Relaxed crystal structures

Ni12ZnSb3 (P4/mmm), relaxed in r2SCAN:
{"group": "P4/mmm", "cell": {"a": 3.672, "c": 14.433}, "sites": [["Ni", "1a", 0, 0, 0], ["Ni", "1b", 0, 0, 0.5], ["Ni", "2g", 0, 0, 0.2479], ["Ni", "4i", 0, 0.5, 0.1165], ["Ni", "4i", 0, 0.5, 0.3724], ["Zn", "1c", 0.5, 0.5, 0], ["Sb", "1d", 0.5, 0.5, 0.5], ["Sb", "2h", 0.5, 0.5, 0.2408]]}

Ni8Zn2N3 (Cmmm), relaxed in r2SCAN:
{"group": "Cmmm", "cell": {"a": 3.764, "b": 18.898, "c": 3.694}, "sites": [["N", "2a", 0, 0, 0], ["Ni", "2b", 0.5, 0, 0], ["Ni", "2d", 0, 0, 0.5], ["Ni", "4i", 0, 0.0989, 0], ["Zn", "4j", 0, 0.4012, 0.5], ["N", "4i", 0, 0.1967, 0], ["Ni", "4i", 0, 0.3037, 0], ["Ni", "4j", 0, 0.1984, 0.5]]}

Ni26Zn8N9 (Amm2), relaxed in r2SCAN:
{"group": "Amm2", "cell": {"a": 3.736, "b": 3.712, "c": 63.654}, "sites": [["N", "2a", 0, 0, 0.0002], ["Ni", "2b", 0.5, 0, 0.0001], ["Ni", "2a", 0, 0, 0.4993], ["Ni", "2a", 0, 0, 0.0291], ["Zn", "2b", 0.5, 0, 0.5292], ["N", "2a", 0, 0, 0.0586], ["Ni", "2b", 0.5, 0, 0.0583], ["Ni", "2a", 0, 0, 0.5587], ["Ni", "2a", 0, 0, 0.0878], ["Zn", "2b", 0.5, 0, 0.5878], ["N", "2a", 0, 0, 0.1171], ["Ni", "2b", 0.5, 0, 0.1171], ["Ni", "2a", 0, 0, 0.6171], ["Ni", "2a", 0, 0, 0.1464], ["Zn", "2b", 0.5, 0, 0.6464], ["N", "2a", 0, 0, 0.1756], ["Ni", "2b", 0.5, 0, 0.1756], ["Ni", "2a", 0, 0, 0.6756], ["Ni", "2a", 0, 0, 0.2049], ["Zn", "2b", 0.5, 0, 0.7049], ["N", "2a", 0, 0, 0.2341], ["Ni", "2b", 0.5, 0, 0.2341], ["Ni", "2a", 0, 0, 0.7341], ["Ni", "2a", 0, 0, 0.2634], ["Zn", "2b", 0.5, 0, 0.7634], ["N", "2a", 0, 0, 0.2926], ["Ni", "2b", 0.5, 0, 0.2926], ["Ni", "2a", 0, 0, 0.7927], ["Ni", "2a", 0, 0, 0.3219], ["Zn", "2b", 0.5, 0, 0.8219], ["N", "2a", 0, 0, 0.3512], ["Ni", "2b", 0.5, 0, 0.3512], ["Ni", "2a", 0, 0, 0.8512], ["Ni", "2a", 0, 0, 0.3805], ["Zn", "2b", 0.5, 0, 0.8802], ["N", "2a", 0, 0, 0.4101], ["Ni", "2b", 0.5, 0, 0.4092], ["Ni", "2a", 0, 0, 0.9094], ["Ni", "2a", 0, 0, 0.4391], ["Zn", "2b", 0.5, 0, 0.9368], ["N", "2b", 0.5, 0, 0.9695], ["Ni", "2b", 0.5, 0, 0.4687], ["Ni", "2a", 0, 0, 0.9677]]}

Ni34Zn12N11 (Amm2), relaxed in r2SCAN:
{"group": "Amm2", "cell": {"a": 3.729, "b": 3.715, "c": 85.426}, "sites": [["N", "2a", 0, 0, 0.0001], ["Ni", "2b", 0.5, 0, -0.0005], ["Ni", "2a", 0, 0, 0.4993], ["Ni", "2a", 0, 0, 0.0215], ["Zn", "2b", 0.5, 0, 0.5216], ["N", "2a", 0, 0, 0.0435], ["Ni", "2b", 0.5, 0, 0.0432], ["Ni", "2a", 0, 0, 0.5436], ["Ni", "2a", 0, 0, 0.0653], ["Zn", "2b", 0.5, 0, 0.5653], ["N", "2a", 0, 0, 0.0871], ["Ni", "2b", 0.5, 0, 0.0871], ["Ni", "2a", 0, 0, 0.5871], ["Ni", "2a", 0, 0, 0.1089], ["Zn", "2b", 0.5, 0, 0.6089], ["N", "2a", 0, 0, 0.1307], ["Ni", "2b", 0.5, 0, 0.1307], ["Ni", "2a", 0, 0, 0.6307], ["Ni", "2a", 0, 0, 0.1525], ["Zn", "2b", 0.5, 0, 0.6525], ["N", "2a", 0, 0, 0.1743], ["Ni", "2b", 0.5, 0, 0.1743], ["Ni", "2a", 0, 0, 0.6743], ["Ni", "2a", 0, 0, 0.1961], ["Zn", "2b", 0.5, 0, 0.6961], ["N", "2a", 0, 0, 0.2179], ["Ni", "2b", 0.5, 0, 0.2179], ["Ni", "2a", 0, 0, 0.7179], ["Ni", "2a", 0, 0, 0.2397], ["Zn", "2b", 0.5, 0, 0.7397], ["N", "2a", 0, 0, 0.2615], ["Ni", "2b", 0.5, 0, 0.2615], ["Ni", "2a", 0, 0, 0.7615], ["Ni", "2a", 0, 0, 0.2833], ["Zn", "2b", 0.5, 0, 0.7833], ["N", "2a", 0, 0, 0.3051], ["Ni", "2b", 0.5, 0, 0.3051], ["Ni", "2a", 0, 0, 0.8052], ["Ni", "2a", 0, 0, 0.327], ["Zn", "2b", 0.5, 0, 0.827], ["N", "2a", 0, 0, 0.3488], ["Ni", "2b", 0.5, 0, 0.3488], ["Ni", "2a", 0, 0, 0.8488], ["Ni", "2a", 0, 0, 0.3707], ["Zn", "2b", 0.5, 0, 0.8705], ["N", "2a", 0, 0, 0.3924], ["Ni", "2b", 0.5, 0, 0.3923], ["Ni", "2a", 0, 0, 0.8924], ["Ni", "2a", 0, 0, 0.414], ["Zn", "2b", 0.5, 0, 0.9139], ["Ni", "2b", 0.5, 0, 0.4333], ["Ni", "2a", 0, 0, 0.9334], ["Zn", "2b", 0.5, 0, 0.952], ["Zn", "2a", 0, 0, 0.4532], ["N", "2b", 0.5, 0, 0.9768], ["Ni", "2b", 0.5, 0, 0.4764], ["Ni", "2a", 0, 0, 0.9745]]}

Ni34Zn12N11 (Cmmm), relaxed in r2SCAN:
{"group": "Cmmm", "cell": {"a": 3.725, "b": 85.378, "c": 3.72}, "sites": [["N", "2a", 0, 0, 0], ["Ni", "2b", 0.5, 0, 0], ["Ni", "2d", 0, 0, 0.5], ["Ni", "4i", 0, 0.0218, 0], ["Zn", "4j", 0, 0.4782, 0.5], ["N", "4i", 0, 0.0436, 0], ["Ni", "4i", 0, 0.4564, 0], ["Ni", "4j", 0, 0.0436, 0.5], ["Ni", "4i", 0, 0.0654, 0], ["Zn", "4j", 0, 0.4346, 0.5], ["N", "4i", 0, 0.0873, 0], ["Ni", "4i", 0, 0.4127, 0], ["Ni", "4j", 0, 0.0873, 0.5], ["Ni", "4i", 0, 0.1091, 0], ["Zn", "4j", 0, 0.3909, 0.5], ["N", "4i", 0, 0.1309, 0], ["Ni", "4i", 0, 0.3691, 0], ["Ni", "4j", 0, 0.1309, 0.5], ["Ni", "4i", 0, 0.1527, 0], ["Zn", "4j", 0, 0.3473, 0.5], ["N", "4i", 0, 0.1745, 0], ["Ni", "4i", 0, 0.3255, 0], ["Ni", "4j", 0, 0.1747, 0.5], ["Ni", "4i", 0, 0.1964, 0], ["Zn", "4j", 0, 0.3037, 0.5], ["N", "4i", 0, 0.2182, 0], ["Ni", "4i", 0, 0.2812, 0], ["Ni", "4j", 0, 0.2177, 0.5], ["Ni", "4i", 0, 0.24, 0], ["Zn", "4j", 0, 0.2606, 0.5]]}

Ni34Zn12N11 (P4/mmm), relaxed in r2SCAN:
{"group": "P4/mmm", "cell": {"a": 7.372, "c": 11.183}, "sites": [["N", "1c", 0.5, 0.5, 0], ["N", "2f", 0, 0.5, 0], ["N", "2g", 0, 0, 0.3331], ["N", "2h", 0.5, 0.5, 0.3323], ["N", "4i", 0, 0.5, 0.3332], ["Ni", "4l", 0.2419, 0, 0], ["Ni", "4n", 0.2484, 0.5, 0], ["Ni", "8s", 0.2472, 0, 0.33], ["Ni", "8t", 0.2496, 0.5, 0.333], ["Ni", "2h", 0.5, 0.5, 0.1658], ["Ni", "4i", 0, 0.5, 0.1664], ["Ni", "1b", 0, 0, 0.5], ["Ni", "1d", 0.5, 0.5, 0.5], ["Ni", "2e", 0, 0.5, 0.5], ["Zn", "8r", 0.2392, 0.2392, 0.1629], ["Zn", "4k", 0.2499, 0.2499, 0.5]]}
